Relaxed point defects in Si2Sr2CuLi3O8 (P2)

Each is one defect in a periodic cell, named by the atoms that it adds and removes. Nearby atoms may have rearranged, and its site needn't be the most stable one. Unless it was free, the lattice is the bulk crystal's, which may come from another functional.

O in place of one Cu atom (Cu3Li12O33Si8Sr8, charge -3), loosely relaxed in r2SCAN:
64
Lattice="-5.1959 -6.7019 5.1848 5.1959 -6.7019 -5.1848 5.2048 -6.7019 5.1937" pbc="T T T"
Li 5.196 -8.192 -2.498
Sr 2.815 -6.532 -2.502
O 1.703 -10.942 -1.652
O 3.581 -9.073 -1.736
O 6.956 -11.005 -1.628
O 1.757 -4.212 -1.556
Si 5.072 -6.891 -0.177
Li 7.821 -11.813 -0.074
Li 2.728 -8.201 -0.092
O 3.415 -6.331 -0.132
Li 2.653 -11.706 -0.046
Sr 5.281 -10.093 0.024
Sr 0.06 -10.13 0.068
Li 2.408 -4.916 0.111
O 1.083 -12.46 0.672
O 9.458 -14.352 0.849
O 4.228 -14.4 0.917
O 6.151 -12.494 0.925
O 0.834 -5.709 0.914
O 4.484 -8.043 0.993
O 3.479 -10.946 1.578
O 1.658 -9.02 1.679
O 6.911 -9.019 1.74
O 1.605 -2.318 1.703
Sr 2.771 -6.713 2.311
Si 2.609 -16.657 2.616
Li 5.173 -15.034 2.571
Cu 5.131 -12.026 2.57
Si -2.546 -10.013 2.579
Si 2.672 -9.939 2.595
Li 5.297 -8.459 2.58
Li 0.058 -8.303 2.595
Cu 0.014 -5.262 2.636
Sr 2.215 -13.234 2.697
O -0.101 -12.96 3.406
O -1.517 -9.103 3.484
O 3.654 -8.97 3.482
O 3.621 -15.802 3.569
O 1.891 -10.834 3.695
O 6.115 -14.396 4.241
O 4.181 -12.505 4.24
O -4.209 -7.767 4.205
O 0.986 -7.646 4.218
O -0.983 -5.807 4.249
O 4.28 -5.795 4.15
O 1.094 -14.71 4.434
Sr 0.014 -10.208 5.055
Li 2.587 -8.328 5.142
Li 2.668 -15.21 5.229
Si 5.167 -13.454 5.164
Li 2.579 -11.731 5.184
Sr 5.161 -10.01 5.203
Li -2.566 -8.391 5.227
Si 0 -6.769 5.181
O 0.836 -12.495 5.954
O 4.249 -14.397 6.136
O 3.404 -17.671 6.68
O 3.43 -10.977 6.721
O -1.709 -10.831 6.731
O 1.613 -9.059 6.784
Sr 2.537 -13.415 7.705
Cu 0.025 -11.866 7.66
Si 2.587 -9.98 7.723
Si 0.06 -13.446 10.285

O in place of one Cu atom (Cu3Li12O33Si8Sr8, charge -2, atomic moments summing to 0.9 μB), loosely relaxed in r2SCAN:
64
Lattice="-5.1959 -6.7019 5.1848 5.1959 -6.7019 -5.1848 5.2048 -6.7019 5.1937" pbc="T T T"
Li 5.19 -8.169 -2.59
Sr 2.803 -6.567 -2.612
O 3.571 -9.035 -1.689
O 6.88 -10.985 -1.614
O 1.715 -10.923 -1.617
O 1.721 -4.251 -1.586
O 0.96 -7.728 -0.933
O 4.029 -5.886 -0.554
Li 7.761 -11.766 -0.052
Li 2.668 -11.704 -0.05
Sr 5.222 -10.051 0.03
Li 2.603 -8.376 -0.042
Si 0.013 -6.78 -0.004
Sr 0.023 -10.208 0.109
Si 5.164 -6.826 0.124
Li 2.525 -5.001 0.055
O 1.157 -12.577 0.566
O 4.234 -14.432 0.937
O 6.151 -12.505 0.916
O 0.979 -5.803 0.905
O 4.267 -7.851 1.044
O -0.95 -7.684 0.967
O 3.476 -10.954 1.593
O 1.608 -9.094 1.707
O 6.802 -8.999 1.715
O 1.626 -2.33 1.693
Si 2.593 -16.677 2.624
Si 7.806 -16.678 2.574
Li 5.197 -15.072 2.598
Sr 2.381 -13.267 2.618
O -0.003 -12.913 2.604
Cu 5.195 -11.983 2.598
Si 2.63 -9.996 2.632
Li 0.001 -8.362 2.595
Li 5.202 -8.436 2.601
Sr -2.614 -6.725 2.633
Sr 2.615 -6.723 2.55
Cu 0 -4.958 2.595
O -1.603 -9.096 3.48
O 3.602 -9 3.485
O 3.564 -15.799 3.6
O 1.887 -10.91 3.748
O 0.951 -7.68 4.22
O 4.222 -5.817 4.223
O 4.243 -12.508 4.281
O -0.982 -5.805 4.284
O 0.976 -14.476 4.429
Sr -0.023 -10.212 5.077
Li 2.57 -8.428 5.149
Si 5.235 -6.823 5.076
Li 2.634 -15.133 5.234
Li 2.639 -11.762 5.247
Sr 5.178 -10.05 5.172
Li -2.599 -8.377 5.232
Si -0.014 -6.782 5.192
O 4.23 -7.771 5.958
O 0.983 -12.519 6.156
O 3.315 -17.614 6.632
O 3.518 -10.988 6.813
O -1.715 -10.92 6.805
O 1.641 -9.1 6.781
Si 2.577 -16.7 7.751
Cu 0.005 -11.773 7.783
O 0.942 -14.546 9.343

O in place of one Si atom (Cu4Li12O33Si7Sr8, charge -2), loosely relaxed in r2SCAN:
64
Lattice="-5.1959 -6.7019 5.1848 5.1959 -6.7019 -5.1848 5.2048 -6.7019 5.1937" pbc="T T T"
O 4.309 -7.658 -4.117
Li 5.241 -8.386 -2.57
Sr 2.684 -6.725 -2.594
O 3.545 -9.078 -1.669
O 1.715 -4.354 -1.66
O 1.736 -11.011 -1.595
O 6.939 -10.945 -1.535
O 4.025 -5.934 -0.736
Li 2.637 -8.287 -0.068
Li 7.835 -11.75 -0.026
Sr 5.136 -10.077 -0.012
Si 5.152 -6.819 0.045
Si 0.027 -0.101 0.013
Li 2.576 -11.68 0.117
Li 2.572 -5.076 0.101
O 1.035 -12.548 0.867
O 6.25 -12.527 0.899
O 1.008 -5.866 0.923
O 4.241 -14.371 0.951
O 4.289 -7.875 0.975
O 1.383 -8.709 1.374
O 3.774 -11.385 1.522
O 6.897 -9.171 1.623
O -1.549 -10.995 1.658
O 1.668 -10.113 1.69
O 1.61 -2.399 1.663
Li 5.165 -15.027 2.543
Cu 5.279 -11.66 2.515
Cu 0.249 -11.286 2.505
Si 2.591 -16.708 2.603
Si 7.802 -16.745 2.597
Sr 2.588 -13.282 2.636
Si -2.55 -10.054 2.594
Li 5.161 -8.496 2.649
Li -0.05 -8.322 2.605
Sr -2.614 -6.708 2.625
Cu 0.124 -5.285 2.576
Sr 2.692 -7.017 2.678
O 3.549 -15.727 3.502
O -1.65 -9.096 3.56
O 3.749 -8.797 3.812
O 1.375 -11.557 3.891
O 6.087 -14.322 4.123
O -0.888 -5.809 4.192
O 0.916 -14.431 4.26
O 4.286 -12.372 4.28
O 0.927 -7.77 4.276
O -4.17 -7.721 4.268
O 4.246 -5.788 4.327
Sr 5.204 -16.736 5.022
Li 2.551 -15.097 5.153
Si 5.182 -13.426 5.156
Li 2.629 -11.735 5.183
Sr 0.028 -10.113 5.232
Sr 5.139 -10.031 5.173
Li 2.627 -8.441 5.212
Si 0.013 -6.767 5.186
Li -2.599 -8.373 5.258
O 4.145 -14.332 6.049
O 0.892 -12.597 6.238
O -1.705 -10.951 6.799
O 3.485 -10.997 6.785
O 1.621 -9.095 6.877
Cu -0.083 -11.983 7.814

O in place of one Si atom (Cu4Li12O33Si7Sr8, charge -4), loosely relaxed in r2SCAN:
64
Lattice="-5.1959 -6.7019 5.1848 5.1959 -6.7019 -5.1848 5.2048 -6.7019 5.1937" pbc="T T T"
O 6.79 -9.033 -3.332
Li 5.23 -8.276 -2.588
Si 2.599 -10.028 -2.541
O 6.719 -11.037 -1.698
O 3.549 -9.038 -1.64
O 1.7 -4.435 -1.605
O 1.804 -11.004 -1.512
O 4.276 -5.792 -0.926
Li 7.878 -11.823 0.036
Sr 5.235 -10.085 -0.049
Li 2.555 -8.381 0.02
Si 0.046 -6.813 0.019
Si 5.215 -6.769 0.015
Li 2.589 -5.098 -0.043
Sr 0.089 -3.245 0.034
Li 2.578 -11.733 0.102
Sr -0.036 -10.289 0.087
O 8.771 -13.577 0.16
O 6.106 -12.488 0.87
O 4.236 -7.68 0.943
O 1.096 -5.938 0.923
O 9.282 -14.689 1.03
O 4.291 -14.466 0.985
O -0.91 -7.714 0.995
O 1.148 -12.175 1.141
O 6.878 -9.093 1.478
O 3.636 -10.951 1.655
O 1.701 -9.121 1.687
Sr 7.772 -13.378 2.458
Cu -0.06 -12.089 2.529
Li 0.073 -8.432 2.535
Cu -0.048 -4.839 2.499
Sr 2.593 -13.448 2.571
Cu 5.235 -11.551 2.647
Si 2.693 -10.017 2.634
Li 5.302 -8.499 2.578
Si 2.694 -16.825 2.67
Li 5.166 -15.177 2.653
Si 7.688 -9.914 2.708
Sr -2.574 -6.82 2.718
Sr 2.688 -6.732 2.773
O -1.381 -9.215 3.411
O 3.657 -8.998 3.48
O 3.528 -15.69 3.564
O 1.943 -10.908 3.769
O -3.699 -8.599 3.862
O 6.152 -14.457 4.223
O 0.888 -7.726 4.215
O 0.974 -14.401 4.287
O -1.067 -5.85 4.333
O 4.248 -12.547 4.35
Sr 0.068 -10.095 5.103
Li 2.591 -8.445 5.125
Li 2.675 -15.111 5.183
Li 2.717 -11.775 5.245
Si -0.039 -6.787 5.189
Li -2.486 -8.77 5.4
O 1.028 -12.525 6.123
O -1.865 -10.668 6.41
O 3.343 -17.687 6.825
O 3.497 -10.997 6.828
O 1.572 -9.176 6.899
Cu 0.062 -11.891 7.644
O -1.332 -11.46 8.758

O in place of one Si atom (Cu4Li12O33Si7Sr8, charge -6), loosely relaxed in r2SCAN:
64
Lattice="-5.1959 -6.7019 5.1848 5.1959 -6.7019 -5.1848 5.2048 -6.7019 5.1937" pbc="T T T"
Li 5.037 -8.346 -2.771
Si 2.567 -10.032 -2.494
O 6.809 -11.002 -1.693
O 1.691 -4.586 -1.678
O 3.52 -9.024 -1.611
O 1.806 -10.941 -1.378
O 4.149 -5.802 -0.861
Sr 5.17 -10.125 -0.135
Li 2.471 -5.078 -0.057
Li 7.849 -11.637 -0.018
Li 2.523 -8.384 0.009
Si 5.175 -6.765 -0.015
O 2.042 -13.436 0.1
Sr -0.075 -10.212 0.096
Li 2.466 -11.723 0.217
O 6.316 -12.469 0.776
O 4.235 -7.747 0.859
O 0.967 -5.888 0.88
O 4.498 -14.371 1.076
O 6.901 -9.264 1.278
O 1.649 -8.894 1.649
O 3.692 -10.889 1.679
O 1.462 -2.375 1.701
O 1.349 -11.294 1.829
Sr 7.766 -13.473 2.441
Sr 2.506 -13.433 2.351
Li 5.158 -8.616 2.381
Cu -0.027 -5.114 2.461
Si 2.5 -3.325 2.533
Cu 5.223 -11.482 2.618
Si 2.47 -10.052 2.566
Li -0.007 -8.401 2.554
Li 5.147 -15.144 2.688
Cu -0.204 -11.74 2.749
Si 7.594 -9.958 2.666
Sr 2.654 -6.727 2.671
Sr -2.713 -6.761 3.034
O 3.565 -8.917 3.3
O -1.484 -9.235 3.436
O 3.478 -15.79 3.456
O 6.524 -8.876 3.61
O 2.007 -10.553 4.112
O 4.1 -5.334 4.057
O 6.083 -14.428 4.216
O 0.949 -14.313 4.186
O 0.939 -7.766 4.214
O -0.805 -5.769 4.24
O 4.095 -12.599 4.343
Li 2.533 -8.644 4.997
Li 2.618 -15.034 5.117
Sr 4.955 -9.906 5.109
Si 5.138 -13.518 5.194
Sr -0.056 -10.016 5.24
Li -2.939 -8.475 5.193
Si 0.097 -6.753 5.179
Li 2.602 -11.811 5.333
O 4.23 -14.462 6.164
O 0.918 -12.525 6.162
O 3.883 -8.091 6.199
O -1.907 -10.879 6.577
O 3.389 -17.74 6.849
O 3.431 -11.047 6.914
O 1.452 -9.246 7.017
Cu 0.02 -12.08 7.811

O in place of one Si atom (Cu4Li12O33Si7Sr8, charge -3, atomic moments summing to 0.9 μB), loosely relaxed in r2SCAN:
64
Lattice="-5.1959 -6.7019 5.1848 5.1959 -6.7019 -5.1848 5.2048 -6.7019 5.1937" pbc="T T T"
O 4.31 -7.639 -4.091
Si 2.575 -10.031 -2.569
Li 5.245 -8.348 -2.557
Sr 2.626 -6.695 -2.583
O 3.548 -9.075 -1.659
O 1.718 -10.986 -1.553
O 1.712 -4.322 -1.636
O 6.998 -10.915 -1.521
O 4.005 -5.957 -0.697
Li 2.662 -8.294 -0.068
Li 7.876 -11.774 -0.035
Sr 5.173 -10.148 -0.006
Si 0.039 -0.112 0.023
Si 5.148 -6.841 0.062
Li 2.566 -5.063 0.111
Li 2.482 -11.5 0.257
O 6.447 -12.717 0.721
O 4.266 -14.397 0.905
O 1.041 -12.563 0.892
O 1.016 -5.871 0.91
O 4.306 -7.91 0.989
O 1.39 -8.665 1.323
O 3.886 -11.485 1.448
O 1.626 -10.101 1.553
O 6.912 -9.13 1.618
O -1.574 -10.988 1.654
O 1.589 -2.406 1.654
Li 5.165 -14.988 2.507
Cu 0.265 -11.28 2.467
Si 2.599 -16.676 2.595
Sr 2.664 -13.23 2.624
Cu 5.259 -11.434 2.624
Si -2.564 -10.037 2.589
Li -0.055 -8.401 2.572
Cu 0.17 -5.375 2.557
Li 5.158 -8.538 2.658
Sr 2.683 -7.046 2.691
Sr -2.602 -6.701 2.669
O 3.546 -15.661 3.466
O -1.66 -9.1 3.563
O 1.38 -11.521 3.874
O 3.744 -8.754 3.855
O 6.038 -14.295 4.102
O -0.802 -5.843 4.137
O 0.876 -7.921 4.189
O 0.915 -14.416 4.253
O -4.162 -7.737 4.282
O 4.274 -5.788 4.334
O 4.189 -12.38 4.405
Sr 5.148 -16.687 5.001
Li 2.536 -15.058 5.148
Si 0.073 -6.835 5.128
Si 5.149 -13.433 5.176
Li 2.56 -11.769 5.231
Sr 0.021 -10.122 5.217
Sr 5.09 -10.041 5.206
Li 2.57 -8.397 5.228
Li -2.598 -8.381 5.262
O 4.151 -14.382 6.078
O 0.897 -12.619 6.25
O 3.432 -10.999 6.809
O -1.697 -10.925 6.798
O 1.605 -9.088 6.894
Cu -0.082 -12.005 7.816

Li in place of one O atom (Cu4Li13O31Si8Sr8, charge +1), loosely relaxed in r2SCAN:
64
Lattice="-5.1959 -6.7019 5.1848 5.1959 -6.7019 -5.1848 5.2048 -6.7019 5.1937" pbc="T T T"
Si 5.118 -6.771 -5.106
O 4.23 -7.761 -4.172
Li 5.18 -8.425 -2.575
O 1.703 -11.082 -1.599
O 6.887 -11.046 -1.609
O 3.554 -9.23 -1.529
O 0.997 -7.745 -0.942
O 4.213 -5.777 -0.878
O 3.976 -12.449 -0.674
Li 2.097 -12.635 -0.405
Li 2.9 -10.714 -0.099
Li 7.778 -11.762 0.037
Sr 5.407 -9.924 0.041
Li 2.716 -8.287 -0.018
Si 0.07 -6.825 0.048
Li 2.612 -5.01 0.013
Si 5.095 -13.397 0.097
Sr 0.023 -10.112 0.067
O 1.046 -5.802 0.878
O 4.266 -14.453 1.041
O 0.907 -12.504 0.988
O 6.083 -12.422 0.994
O 4.326 -7.647 1.006
O -0.714 -7.851 1.08
O 2.202 -9.584 1.282
O 6.952 -8.997 1.683
O -1.651 -4.346 1.657
O 1.652 -2.418 1.673
Cu 4.848 -11.446 2.414
Si 2.616 -16.755 2.616
Sr 2.589 -13.47 2.638
Sr 7.752 -13.348 2.626
Si 2.957 -10.151 2.647
Si -2.596 -10.025 2.637
Li 5.232 -8.295 2.649
Sr 2.595 -6.716 2.613
Cu 0.036 -4.801 2.604
Si -2.585 -3.378 2.611
Li 5.207 -15.128 2.662
Cu 0.052 -11.573 2.679
Li -0.065 -8.44 2.783
O 1.793 -10.96 3.549
O 3.543 -15.835 3.603
O 6.834 -10.985 3.557
O -1.65 -9.121 3.628
O 3.5 -8.908 3.603
O 0.958 -14.385 4.256
O -4.179 -7.557 4.293
O 0.846 -7.569 4.253
O 4.128 -12.691 4.437
O 4.147 -5.825 4.36
Li 2.757 -15.042 5.188
Si 0.031 -13.409 5.205
Li 2.617 -11.742 5.164
Sr 0.054 -10.07 5.248
Sr 5.186 -10.096 5.165
Li -2.565 -8.471 5.237
Li 2.565 -8.342 5.218
O 1.04 -12.446 6.078
O -1.663 -11.009 6.829
O 3.507 -17.706 6.855
O 1.692 -9.117 6.881
Sr 2.731 -13.456 7.63
Cu -0.007 -11.724 7.821

Li in place of one O atom (Cu4Li13O31Si8Sr8, charge +3), loosely relaxed in r2SCAN:
64
Lattice="-5.1959 -6.7019 5.1848 5.1959 -6.7019 -5.1848 5.2048 -6.7019 5.1937" pbc="T T T"
O 4.227 -7.799 -4.206
Li 5.159 -8.467 -2.541
O 6.843 -11.006 -1.574
O 3.532 -9.23 -1.6
O 1.67 -4.294 -1.598
O 1.014 -7.724 -0.912
O 4.226 -5.755 -0.901
O 3.959 -12.447 -0.7
Li 3.005 -10.779 -0.45
Li 2.115 -12.657 -0.274
Li 7.768 -11.695 0.034
Li 2.759 -8.322 -0.05
Si 0.093 -6.765 0.043
Li 2.618 -5.027 0.001
Si 10.306 -13.458 0.1
Si 5.061 -13.375 0.108
Sr 0.035 -10.111 0.088
Sr 5.346 -9.909 0.127
Sr 0.08 -3.342 0.065
O 1.041 -5.759 0.901
O 4.244 -14.439 1.037
O 0.861 -12.478 1.042
O -0.804 -7.729 1.025
O 4.271 -7.587 1.018
O 5.939 -12.318 1.064
O 2.601 -9.932 1.13
O 1.674 -2.387 1.701
O 6.861 -8.978 1.76
Sr 7.788 -13.414 2.585
Si -2.61 -10.01 2.636
Sr 2.607 -6.586 2.625
Cu -0.006 -4.773 2.642
Si 2.603 -16.741 2.656
Li 5.202 -15.169 2.652
Sr 2.531 -13.585 2.678
Cu -0.059 -11.958 2.655
Cu 5.095 -11.907 2.734
Si 2.868 -10.153 2.685
Li 5.264 -8.198 2.661
Li -0.216 -8.165 2.832
O 6.872 -17.768 3.501
O 1.85 -11.044 3.525
O 3.655 -9.039 3.512
O 3.546 -15.83 3.639
O -1.639 -9.105 3.604
O 0.912 -14.445 4.294
O 4.244 -12.535 4.309
O -4.164 -7.512 4.331
O 0.892 -7.494 4.29
O 4.125 -5.813 4.391
Si 0.026 -13.406 5.21
Li 2.651 -11.738 5.184
Sr 0.02 -10.08 5.206
Li -2.549 -8.458 5.227
Li 2.585 -8.344 5.207
Li 2.714 -15.14 5.27
O 1.051 -12.426 6.023
O 3.436 -17.649 6.781
O 3.549 -11.037 6.793
O 1.675 -9.079 6.803
O -1.677 -11.01 6.866
Sr 2.62 -13.395 7.643
Si 2.596 -10.054 7.709
Cu -0.021 -11.539 7.802

Li in place of one O atom (Cu4Li13O31Si8Sr8, charge -1), loosely relaxed in r2SCAN:
64
Lattice="-5.1959 -6.7019 5.1848 5.1959 -6.7019 -5.1848 5.2048 -6.7019 5.1937" pbc="T T T"
O 4.289 -7.71 -4.229
Li 5.165 -8.385 -2.597
O 3.508 -9.022 -1.651
O 6.896 -10.943 -1.575
O 1.8 -4.245 -1.433
O 4.192 -5.81 -0.845
O 4.323 -12.416 -0.73
Li 2.358 -11.711 -0.2
Li 7.906 -11.74 -0.043
Sr 5.21 -9.979 0.049
Li 2.575 -8.378 0.01
Si 5.18 -6.759 0.038
Si 0.042 -0.098 -0.013
Si -0.036 -6.802 0.085
Li 2.593 -5.089 0.097
O 6.78 -13.079 0.411
O 4.294 -14.373 0.942
O 1.099 -12.597 0.857
O -0.929 -7.845 0.989
O 4.26 -7.707 1.003
O 0.984 -5.871 0.985
Li 3.928 -12.055 1.093
O 1.626 -9.068 1.586
O 6.881 -9.075 1.672
O -1.664 -4.276 1.678
O 1.633 -2.354 1.673
Si 2.663 -10.122 2.394
Cu 0.02 -11.509 2.535
Li -0.049 -8.616 2.495
Si 2.596 -16.707 2.596
Si 7.79 -16.691 2.596
Li 5.208 -15.006 2.569
Sr 7.761 -13.359 2.607
Li 5.175 -8.453 2.613
Sr -2.514 -6.751 2.592
Cu 0.035 -4.898 2.62
Cu 5.286 -11.659 2.724
Si -2.613 -10.016 2.655
Sr 2.522 -6.846 2.701
Sr 2.589 -13.464 2.751
O 6.861 -17.657 3.537
O 3.551 -15.764 3.545
O 1.697 -11.078 3.457
O 3.497 -9.133 3.494
O -1.69 -9.026 3.556
O 0.697 -7.966 4.001
O 0.923 -14.427 4.281
O 6.1 -14.39 4.252
O 4.301 -5.782 4.287
O 4.068 -12.55 4.563
Sr 5.207 -16.746 5.133
Sr -0.032 -10.111 5.146
Si 0.135 -6.904 5.089
Li 2.622 -15.119 5.24
Li 2.563 -11.663 5.217
Sr 5.14 -10.068 5.172
Li -2.612 -8.397 5.213
Li 2.501 -8.218 5.248
O 1.006 -12.505 6.105
O -1.711 -10.968 6.803
O 1.639 -9.109 6.795
O 3.523 -17.692 6.861
Cu -0.024 -11.919 7.747
O 0.942 -14.464 9.385

Li in place of one O atom (Cu4Li13O31Si8Sr8, charge -3), loosely relaxed in r2SCAN:
64
Lattice="-5.1959 -6.7019 5.1848 5.1959 -6.7019 -5.1848 5.2048 -6.7019 5.1937" pbc="T T T"
O 4.44 -7.609 -4.133
Li 5.154 -8.554 -2.577
Sr 2.571 -6.69 -2.504
O 3.456 -8.959 -1.664
O 1.763 -4.348 -1.552
O 7.018 -11.039 -1.526
O 6.085 -7.846 -0.921
O 0.904 -7.739 -0.823
O 4.256 -5.812 -0.844
Li 2.509 -11.579 -0.61
O 4.116 -12.485 -0.526
Li 7.94 -11.759 0.041
Sr 5.201 -10.133 0.028
Sr 0.162 -10.044 0.009
Si 5.209 -6.82 0.022
Si 5.234 -13.5 0.149
Li 2.623 -8.42 0.063
Li 2.652 -5.052 0.053
Si -0.012 -6.826 0.17
O 1.377 -12.595 0.661
O 6.463 -12.636 0.776
O 1.034 -5.829 0.936
O 4.263 -7.692 1.021
O 4.285 -14.484 1.079
Li 3.272 -11.903 1.092
O -0.908 -7.846 1.11
O -1.606 -10.988 1.668
O 6.914 -9.13 1.686
O 1.707 -2.422 1.691
O 1.556 -8.864 1.755
O 6.731 -15.422 1.88
Si 2.692 -9.964 2.346
Si 2.642 -16.771 2.648
Cu 4.97 -11.614 2.635
Cu 0.01 -11.421 2.634
Li 5.167 -8.484 2.604
Sr -2.565 -6.777 2.588
Cu -0.403 -4.67 2.576
Li 5.192 -14.97 2.742
Si -2.57 -10.062 2.664
Li -0.023 -8.478 2.694
Sr 2.512 -6.73 2.722
Sr 2.555 -13.61 2.761
O 1.749 -11.088 3.294
O 3.51 -8.998 3.462
O 3.579 -15.815 3.614
O -1.649 -9.124 3.635
O 0.787 -7.759 4.239
O 4.36 -5.787 4.349
O 4.055 -12.689 4.563
Li 2.524 -11.749 4.984
Sr 5.131 -10.16 5.171
Si -5.031 -6.788 5.168
Li 2.653 -15.177 5.281
Sr 0.25 -10.011 5.321
Li 2.699 -8.465 5.273
Li -2.544 -8.426 5.251
O 2.837 -10.266 5.922
O 1.105 -12.628 6.027
O -1.656 -11.003 6.808
Si 2.666 -9.906 7.554
Cu -0.045 -11.624 7.732
O 1.655 -10.988 8.38
O 0.949 -14.536 9.365

Li in place of one O atom (Cu4Li13O31Si8Sr8, charge +2, atomic moments summing to 0.7 μB), loosely relaxed in r2SCAN:
64
Lattice="-5.1959 -6.7019 5.1848 5.1959 -6.7019 -5.1848 5.2048 -6.7019 5.1937" pbc="T T T"
O 4.234 -7.776 -4.177
Li 5.171 -8.449 -2.541
O 6.859 -11.019 -1.586
O 3.541 -9.253 -1.568
O 1.632 -4.284 -1.615
O 1.02 -7.754 -0.912
O 4.237 -5.753 -0.9
O 3.97 -12.411 -0.661
Li 2.129 -12.678 -0.3
Li 2.922 -10.728 -0.315
Li 7.76 -11.731 0.044
Li 2.738 -8.31 -0.026
Si 0.093 -6.792 0.036
Li 2.615 -5.01 0.01
Sr 0.032 -3.333 0.042
Si 10.307 -13.456 0.099
Si 5.08 -13.376 0.107
Sr 0.037 -10.106 0.102
Sr 5.352 -9.935 0.101
O 1.051 -5.78 0.887
O 4.247 -14.44 1.033
O 0.877 -12.48 1.022
O 6.018 -12.376 1.037
O -0.771 -7.771 1.046
O 4.299 -7.597 1.012
O 2.389 -9.751 1.185
O 6.893 -8.982 1.732
O 1.672 -2.407 1.684
Si 2.611 -16.749 2.644
Sr 7.755 -13.381 2.605
Si 2.975 -10.199 2.648
Si -2.61 -10.021 2.634
Sr 2.603 -6.659 2.622
Cu 0.017 -4.79 2.619
Li 5.205 -15.156 2.658
Sr 2.563 -13.548 2.664
Cu 0.013 -11.859 2.679
Cu 4.946 -11.622 2.659
Li 5.232 -8.242 2.663
Li -0.164 -8.273 2.807
O 6.874 -17.791 3.52
O 1.84 -11.025 3.513
O 3.55 -15.832 3.626
O -1.643 -9.127 3.615
O 3.545 -8.953 3.557
O 0.927 -14.433 4.27
O 4.229 -12.616 4.323
O -4.173 -7.527 4.324
O 0.856 -7.52 4.26
O 4.124 -5.822 4.381
Li 2.657 -11.748 5.144
Li 2.717 -15.115 5.236
Si 0.039 -13.409 5.202
Sr 0.065 -10.075 5.201
Li -2.537 -8.489 5.243
Li 2.581 -8.34 5.183
O 1.066 -12.437 6.027
O 3.455 -17.678 6.809
O 3.553 -11.047 6.806
O 1.691 -9.095 6.832
O -1.662 -11.012 6.855
Sr 2.655 -13.409 7.641
Si 2.607 -10.075 7.743
Cu -0.023 -11.56 7.813

Li in place of one O atom (Cu4Li13O31Si8Sr8, charge -2, atomic moments summing to 0.5 μB), loosely relaxed in r2SCAN:
64
Lattice="-5.1959 -6.7019 5.1848 5.1959 -6.7019 -5.1848 5.2048 -6.7019 5.1937" pbc="T T T"
O 4.458 -7.575 -4.105
Li 5.134 -8.552 -2.564
Sr 2.579 -6.685 -2.493
O 3.444 -8.971 -1.675
O 1.68 -4.342 -1.607
O 7.037 -11.069 -1.511
O 6.063 -7.867 -0.925
O 0.937 -7.776 -0.836
O 4.258 -5.811 -0.83
Li 2.524 -11.531 -0.687
O 4.081 -12.501 -0.566
Sr 0.135 -10.065 -0.006
Sr 5.207 -10.124 -0.026
Si 5.208 -6.83 0.029
Li 2.655 -5.027 0.038
Sr -0.03 -3.413 0.043
Si 5.203 -13.477 0.15
Li 7.891 -11.788 0.068
Li 2.623 -8.419 0.051
Si 0.034 -6.81 0.112
O 1.355 -12.519 0.648
O 6.276 -12.514 0.919
O 1.08 -5.83 0.891
Li 3.201 -12.031 1.025
O 4.266 -7.713 1.024
O 4.244 -14.412 1.111
O -0.883 -7.788 1.076
O -1.617 -11.008 1.674
O 6.922 -9.12 1.675
O 1.664 -9.021 1.73
O 1.702 -2.429 1.713
O 6.732 -15.38 1.835
Si 2.773 -10.037 2.493
Cu 4.867 -11.494 2.642
Li 5.188 -8.471 2.61
Sr -2.557 -6.797 2.6
Cu -0.417 -4.704 2.566
Si 2.643 -16.785 2.66
Li 5.183 -14.985 2.74
Cu 0.009 -11.43 2.653
Si -2.583 -10.067 2.655
Li 0.027 -8.484 2.679
Sr 2.537 -6.736 2.679
Sr 2.486 -13.633 2.779
O 1.759 -11.121 3.355
O 3.532 -8.979 3.535
O 3.568 -15.812 3.62
O -1.634 -9.16 3.637
O 0.83 -7.704 4.273
O 4.334 -5.803 4.338
O 4.172 -12.652 4.4
Li 2.59 -11.788 5.026
Si -5.03 -6.765 5.172
Li 2.661 -15.191 5.291
Sr 0.266 -10.036 5.328
Li 2.701 -8.471 5.279
Li -2.533 -8.441 5.261
O 2.857 -10.272 5.928
O 1.129 -12.655 6.022
O -1.653 -10.989 6.798
Si 2.634 -9.877 7.537
Cu -0.062 -11.661 7.732
O 1.614 -10.943 8.352
O 0.973 -14.522 9.399

Li in place of one Si atom (Cu4Li13O32Si7Sr8, charge -3), loosely relaxed in r2SCAN:
64
Lattice="-5.1959 -6.7019 5.1848 5.1959 -6.7019 -5.1848 5.2048 -6.7019 5.1937" pbc="T T T"
O 6.791 -8.931 -3.439
Li 5.116 -8.283 -2.65
Si 7.744 -9.987 -2.633
Si 2.602 -10.048 -2.55
O 6.805 -10.974 -1.685
O 3.527 -9.078 -1.598
O 1.679 -4.284 -1.622
O 1.808 -11.056 -1.544
O 4.251 -5.783 -0.94
Li 7.827 -11.782 -0.064
Li 2.508 -5.044 -0.05
Sr 0.002 -10.302 -0.001
Sr 5.198 -10.068 0.006
Li 2.539 -8.424 0.006
Si 0 -6.832 0
Si 5.2 -6.761 0.005
Li 0 -0.036 -0.001
Li 2.572 -11.782 0.072
O 6.195 -12.522 0.869
O 4.212 -7.699 0.895
O 1.019 -5.897 0.874
O 4.283 -14.442 0.973
O -0.922 -7.772 0.973
O 9.228 -14.571 1.053
O 1.095 -12.24 1.105
O 6.874 -9.078 1.605
O 3.596 -10.975 1.694
O 1.658 -9.143 1.657
Sr 7.76 -13.479 2.521
Cu -0.004 -4.828 2.498
Li 5.164 -15.179 2.641
Sr 2.592 -13.397 2.575
Cu -0.04 -12.122 2.556
Si 2.659 -9.987 2.641
Si 7.797 -10.048 2.558
Li 0.041 -8.476 2.552
Sr 2.615 -6.695 2.615
Cu 5.209 -11.531 2.696
Li 5.284 -8.284 2.658
Sr -2.558 -6.777 2.674
O 3.609 -8.929 3.448
O 3.548 -15.845 3.536
O -1.543 -9.197 3.464
O 1.895 -10.861 3.783
O -4.023 -7.871 4.139
O 4.109 -5.537 4.088
O 6.127 -14.474 4.219
O 0.922 -7.738 4.22
O 0.992 -14.399 4.299
O 4.185 -12.6 4.32
O -0.991 -5.819 4.324
Li 2.665 -15.126 5.187
Li 2.697 -11.745 5.243
Sr 0.004 -10.117 5.19
Sr 5.205 -9.741 5.192
Li -2.594 -8.414 5.204
Li 2.602 -8.412 5.173
Si 0.003 -6.784 5.189
O 0.955 -12.485 6.132
O -1.886 -10.862 6.594
O 3.395 -17.757 6.737
O 3.526 -10.987 6.815
O 1.553 -9.196 6.913
Cu 0.049 -12.123 7.822
